Relaxed point defects in NaKIn2S4 (R-3m)

Each is one defect in a periodic cell, named by the atoms that it adds and removes. Nearby atoms may have rearranged, and its site needn't be the most stable one. Unless it was free, the lattice is the bulk crystal's, which may come from another functional.

In in place of one S atom (In15K7Na7S27, charge -3), relaxed in r2SCAN:
56
Lattice="-9.6501 3.3429 0 -1.93 10.0287 0 -1.93 -1.1143 -13.9236" pbc="T T T"
Na -7.717 2.233 -13.864
Na -7.894 9.022 -13.918
Na -3.831 2.075 -13.827
Na -9.545 5.679 -13.819
Na -11.73 8.977 -13.802
In -5.774 7.785 -12.251
S -3.891 4.256 -12.189
S -11.403 4.534 -12.189
S -9.809 7.936 -12.18
S -5.866 1.188 -12.135
S -7.751 4.364 -12.14
S -11.484 11.195 -12.142
In -9.657 3.314 -10.657
In -5.824 3.36 -10.654
In -11.587 6.691 -10.74
In -9.624 10.047 -10.651
In -7.681 6.717 -10.56
In -5.767 9.985 -10.574
In -3.913 6.691 -10.535
S -7.723 2.22 -9.192
S -3.819 2.207 -9.239
S -9.655 5.63 -9.241
S -11.627 8.888 -9.225
S -5.828 5.32 -8.925
S -7.895 9.046 -8.943
S -3.639 9.022 -8.932
K -5.784 7.797 -7.107
K -1.934 1.201 -6.983
K -5.752 1.257 -7.007
K -7.888 4.399 -7.001
K -3.801 4.421 -6.982
K -9.714 7.768 -7
K -11.472 11.044 -6.993
S -7.729 6.679 -4.78
S -9.614 10.019 -4.751
S -5.783 10.024 -4.752
S -9.675 3.331 -4.711
S -5.797 3.363 -4.745
S -1.925 3.361 -4.727
S -3.848 6.7 -4.739
In -3.871 2.21 -3.312
In -9.647 5.581 -3.294
In -5.789 5.587 -3.334
In -1.914 5.586 -3.292
In -7.719 8.899 -3.319
In -3.871 8.916 -3.262
In -9.654 12.257 -3.303
S -1.942 1.127 -1.866
S -3.865 4.434 -1.895
S -7.703 4.481 -1.879
S -9.65 7.803 -1.858
S -5.812 7.792 -1.876
S -1.923 7.801 -1.857
S -7.743 11.139 -1.877
Na -9.461 3.453 -0.009
Na -3.878 6.463 -0.01

In in place of one S atom (In15K7Na7S27, charge +2, atomic moments summing to 0.6 μB), loosely relaxed in r2SCAN:
56
Lattice="-9.6501 3.3429 0 -1.93 10.0287 0 -1.93 -1.1143 -13.9236" pbc="T T T"
S -5.719 1.076 -12.126
S -7.774 4.355 -12.144
S -11.593 4.506 -12.081
S -3.916 4.575 -12.078
S -9.703 7.829 -12.123
In -5.921 7.801 -12.06
S -11.63 11.079 -12.075
In -9.654 3.265 -10.674
In -5.831 3.403 -10.672
In -11.573 6.723 -10.672
In -9.554 10.04 -10.675
In -7.97 6.493 -10.588
In -3.801 0.318 -10.48
In -3.58 6.552 -10.398
S -5.773 5.655 -9.264
S -7.592 8.895 -9.329
S -7.689 2.21 -9.243
S -3.871 2.399 -9.155
S -9.72 5.489 -9.173
S -3.878 8.892 -9.248
S -11.409 8.859 -9.103
K -1.963 1.107 -6.885
K -7.7 4.449 -6.937
K -3.836 4.517 -6.864
K -9.562 7.767 -6.887
K -5.774 7.802 -6.904
K -7.728 11.121 -6.938
K -11.56 11.18 -6.906
S -5.789 3.34 -4.753
S -1.91 3.335 -4.714
S -9.662 3.358 -4.705
S -7.697 6.689 -4.697
S -3.852 6.71 -4.683
S -9.665 10.024 -4.719
S -5.803 10.017 -4.698
In -3.87 2.214 -3.329
In -9.653 5.577 -3.278
In -5.778 5.564 -3.305
In -1.926 5.568 -3.287
In -7.738 8.908 -3.282
In -9.676 12.272 -3.329
In -3.867 8.923 -3.246
S -3.865 4.392 -1.865
S -7.697 4.478 -1.856
S -7.795 11.175 -1.882
S -1.946 1.095 -1.794
S -9.665 7.799 -1.825
S -5.786 7.81 -1.777
S -1.963 7.809 -1.797
Na -9.492 3.446 -0.161
Na -3.899 6.453 -0.206
Na -6.022 10.154 -0.238
Na -5.81 3.317 -0.084
Na -1.92 3.327 -0.076
Na -7.728 6.705 -0.077
Na -9.701 10.031 -0.081

In in place of one S atom (In15K7Na7S27, charge -2, atomic moments summing to 0.5 μB), relaxed in r2SCAN:
56
Lattice="-9.6501 3.3429 0 -1.93 10.0287 0 -1.93 -1.1143 -13.9236" pbc="T T T"
Na -7.716 2.222 -13.893
Na -11.39 2.33 -13.916
Na -5.81 5.353 -13.909
Na -7.899 9.029 -13.908
Na -3.827 2.118 -13.849
Na -9.573 5.685 -13.842
Na -11.71 8.961 -13.843
S -3.875 4.283 -12.167
S -11.42 4.538 -12.18
S -9.809 7.93 -12.168
S -5.851 1.214 -12.134
S -7.784 4.359 -12.144
In -5.779 7.791 -12.088
S -11.466 11.164 -12.14
In -9.668 3.29 -10.665
In -5.837 3.379 -10.66
In -11.581 6.689 -10.728
In -9.596 10.052 -10.65
In -3.842 0.064 -10.616
In -3.815 6.638 -10.587
In -7.777 6.664 -10.603
S -7.724 2.225 -9.193
S -3.83 2.227 -9.231
S -9.667 5.599 -9.231
S -11.602 8.886 -9.219
S -5.818 5.391 -9.017
S -7.847 9.014 -9.022
S -3.698 8.986 -9.023
K -5.784 7.8 -7.096
K -5.769 1.204 -7
K -1.935 1.156 -6.989
K -7.825 4.422 -6.994
K -3.824 4.433 -6.985
K -9.685 7.781 -6.993
K -11.512 11.081 -6.991
S -7.716 6.687 -4.754
S -9.666 3.333 -4.715
S -1.921 3.341 -4.727
S -5.793 3.354 -4.744
S -3.853 6.698 -4.731
S -9.634 10.028 -4.728
S -5.789 10.027 -4.74
In -3.867 2.214 -3.308
In -9.646 5.574 -3.289
In -5.785 5.579 -3.318
In -1.925 5.575 -3.291
In -7.717 8.9 -3.302
In -3.871 8.919 -3.27
In -9.656 12.266 -3.299
S -3.864 4.435 -1.875
S -7.706 4.476 -1.866
S -9.655 7.8 -1.86
S -7.743 11.142 -1.876
S -1.94 1.113 -1.839
S -5.792 7.796 -1.844
S -1.942 7.803 -1.845

In in place of one K atom (In15K6Na7S28, charge +2), relaxed in r2SCAN:
56
Lattice="-9.6501 3.3429 0 -1.93 10.0287 0 -1.93 -1.1143 -13.9236" pbc="T T T"
Na -3.865 2.211 -13.919
Na -9.596 5.563 -13.905
Na -5.781 5.629 -13.918
Na -11.572 8.916 -13.913
S -11.661 11.21 -12.053
S -5.787 1.008 -12.021
S -11.571 4.414 -12.024
S -7.615 4.504 -12.016
S -3.885 4.482 -12.013
S -9.597 7.822 -12.004
S -5.784 7.801 -11.968
In -5.762 3.242 -10.668
In -9.579 3.41 -10.662
In -9.753 10.069 -10.684
In -11.575 6.683 -10.625
In -7.682 6.71 -10.493
In -3.89 6.706 -10.511
In -5.766 9.989 -10.505
S -7.722 2.225 -9.237
S -3.873 2.237 -9.198
S -9.654 5.554 -9.193
S -11.559 8.927 -9.205
S -5.778 5.746 -8.89
S -7.552 8.816 -8.881
S -3.976 8.842 -8.922
K -5.838 1.174 -6.972
K -1.897 1.18 -6.958
K -7.746 4.389 -6.974
K -3.807 4.392 -6.962
K -9.725 7.794 -6.965
In -5.785 7.803 -6.957
K -11.505 11.15 -6.967
S -4.023 6.777 -5.056
S -5.798 9.844 -5.052
S -7.592 6.758 -5.018
S -5.771 3.329 -4.733
S -1.924 3.345 -4.689
S -9.64 3.359 -4.736
S -9.668 10.013 -4.732
In -5.807 5.607 -3.428
In -7.685 8.896 -3.426
In -3.892 8.884 -3.443
In -9.725 5.499 -3.258
In -9.649 12.254 -3.302
In -3.883 2.345 -3.246
In -1.811 5.526 -3.238
S -5.794 7.797 -1.972
S -2.036 1.062 -1.912
S -7.724 4.497 -1.906
S -3.855 4.569 -1.898
S -9.56 7.728 -1.872
S -1.979 7.775 -1.924
S -7.686 11.117 -1.917
Na -5.784 3.359 -0.001
Na -5.798 9.968 -0.003
Na -1.978 10.03 -0.018

In in place of one Na atom (In15K7Na6S28, charge +2), relaxed in r2SCAN:
56
Lattice="-9.6501 3.3429 0 -1.93 10.0287 0 -1.93 -1.1143 -13.9236" pbc="T T T"
Na -7.684 2.233 -13.918
Na -11.561 8.883 -13.921
S -5.691 7.862 -12.25
S -11.7 11.218 -12.265
S -11.581 4.347 -12.247
S -5.801 1.1 -12.105
S -7.724 4.48 -12.11
S -3.844 4.458 -12.105
S -9.64 7.808 -12.086
In -3.847 0.001 -10.677
In -9.662 3.333 -10.683
In -5.797 3.348 -10.668
In -3.875 6.703 -10.681
In -7.789 6.629 -10.616
In -11.601 6.78 -10.617
In -9.553 9.996 -10.604
S -7.737 2.207 -9.268
S -3.845 2.231 -9.265
S -5.808 5.593 -9.257
S -3.865 8.913 -9.266
S -9.735 5.555 -9.249
S -7.667 8.855 -9.226
S -11.564 8.996 -9.247
K -5.793 1.116 -6.961
K -1.946 1.073 -6.963
K -7.761 4.467 -6.996
K -3.854 4.468 -6.98
K -11.569 11.189 -6.963
K -9.663 7.791 -6.946
K -5.754 7.792 -6.93
S -9.651 3.347 -4.661
S -1.951 3.264 -4.678
S -5.85 3.407 -4.701
S -7.708 6.664 -4.67
S -3.778 6.706 -4.681
S -9.673 10.03 -4.663
S -5.779 10.054 -4.661
In -3.961 2.266 -3.322
In -1.915 5.482 -3.306
In -5.722 5.633 -3.315
In -7.721 8.911 -3.26
In -9.641 5.558 -3.244
In -3.854 8.927 -3.244
In -9.667 12.26 -3.25
S -3.876 4.454 -1.839
S -9.672 7.801 -1.819
S -5.793 7.781 -1.818
S -7.713 11.158 -1.822
S -1.822 1.043 -1.666
S -7.823 4.398 -1.677
S -1.935 7.909 -1.683
In -0.003 0.002 -0.003
Na -1.955 3.378 -0.002
Na -7.702 6.72 -0.004
Na -3.882 6.654 0.001
Na -5.83 10.028 -0.005

One K vacancy (In32K15Na16S64, charge -1), relaxed in r2SCAN:
127
Lattice="-15.4402 0 0 -7.7201 -13.3716 0 -7.7201 4.4572 13.9236" pbc="T T T"
Na -15.439 -13.371 -0.001
Na -17.384 -10.039 0.011
Na -13.502 -10.033 0.014
Na -5.798 -10.043 -0.001
Na -15.436 -6.668 0.01
Na -11.58 -6.685 -0.001
Na -3.858 -6.684 -0.001
Na -13.509 -3.33 0
Na -1.922 -3.328 -0.001
Na -11.591 -0.005 0.001
Na 0 0.001 -0.001
S -23.159 -11.143 1.848
S -19.307 -11.148 1.841
S -15.438 -11.138 1.832
S -11.569 -11.146 1.841
S -21.213 -7.809 1.808
S -17.365 -7.799 1.83
S -13.509 -7.799 1.832
S -9.662 -7.81 1.808
S -19.281 -4.461 1.81
S -11.591 -4.463 1.81
S -7.716 -4.455 1.761
S -15.436 -4.443 1.84
S -17.366 -1.11 1.848
S -13.509 -1.112 1.848
S -9.648 -1.096 1.809
S -5.785 -1.094 1.808
In -9.634 -5.563 3.249
In -5.804 -5.563 3.249
In -7.72 -2.244 3.249
In -21.229 -12.256 3.306
In -17.369 -12.26 3.282
In -13.512 -12.26 3.282
In -9.652 -12.256 3.306
In -19.302 -8.911 3.281
In -15.441 -8.913 3.28
In -11.578 -8.911 3.282
In -7.72 -8.891 3.276
In -17.373 -5.57 3.281
In -13.506 -5.57 3.282
In -15.44 -2.229 3.306
In -11.562 -2.238 3.276
In -3.878 -2.238 3.277
S -21.232 -10.012 4.73
S -17.371 -10.028 4.719
S -13.514 -10.028 4.719
S -9.652 -10.013 4.731
S -19.309 -6.681 4.705
S -15.442 -6.687 4.719
S -11.574 -6.681 4.706
S -7.722 -6.675 4.661
S -17.386 -3.352 4.731
S -13.497 -3.352 4.731
S -9.643 -3.349 4.659
S -5.802 -3.348 4.659
S -15.443 0 4.748
S -11.567 -0.008 4.731
S -7.723 -0.009 4.706
S -3.877 -0.008 4.732
K -23.16 -11.123 6.971
K -17.387 -7.79 6.951
K -13.493 -7.791 6.951
K -21.304 -7.67 6.96
K -9.575 -7.671 6.961
K -19.449 -4.456 6.96
K -15.44 -4.457 6.961
K -11.431 -4.458 6.961
K -9.576 -1.244 6.961
K -5.865 -1.243 6.961
K -17.387 -1.123 6.971
K -13.493 -1.124 6.971
K -11.58 2.229 6.961
K -7.72 2.209 6.951
K -3.86 2.229 6.961
S -27.003 -8.905 9.191
S -23.157 -8.904 9.216
S -19.312 -8.906 9.192
S -15.437 -8.913 9.174
S -17.383 -5.562 9.191
S -13.494 -5.562 9.191
S -19.306 -2.233 9.216
S -15.437 -2.227 9.203
S -11.57 -2.232 9.217
S -21.227 1.099 9.191
S -17.366 1.114 9.203
S -13.508 1.114 9.203
S -9.648 1.098 9.192
S -25.078 -5.566 9.262
S -21.237 -5.566 9.262
S -23.158 -2.239 9.262
In -27.001 -6.675 10.646
In -19.319 -6.675 10.646
In -15.439 -6.685 10.616
In -17.374 -3.344 10.64
In -13.507 -3.344 10.641
In -23.159 -0.021 10.645
In -19.302 -0.003 10.64
In -15.439 -0.001 10.642
In -11.578 -0.003 10.641
In -21.228 3.342 10.616
In -17.367 3.346 10.64
In -13.511 3.347 10.64
In -9.65 3.341 10.616
In -23.159 -6.669 10.673
In -25.076 -3.351 10.673
In -21.245 -3.351 10.673
S -25.095 -7.819 12.113
S -21.231 -7.818 12.113
S -17.371 -7.803 12.073
S -13.514 -7.804 12.074
S -19.288 -4.45 12.113
S -15.444 -4.47 12.082
S -11.599 -4.452 12.114
S -21.218 -1.104 12.113
S -17.37 -1.114 12.09
S -13.515 -1.115 12.092
S -9.666 -1.105 12.113
S -19.31 2.232 12.08
S -15.441 2.225 12.09
S -11.573 2.234 12.081
S -7.721 2.229 12.075
S -23.164 -4.458 12.161
Na -19.288 -8.91 13.92
Na -17.37 -5.584 13.921
Na -15.443 -2.245 13.912
Na -17.378 1.121 13.908
Na -13.496 1.125 13.912
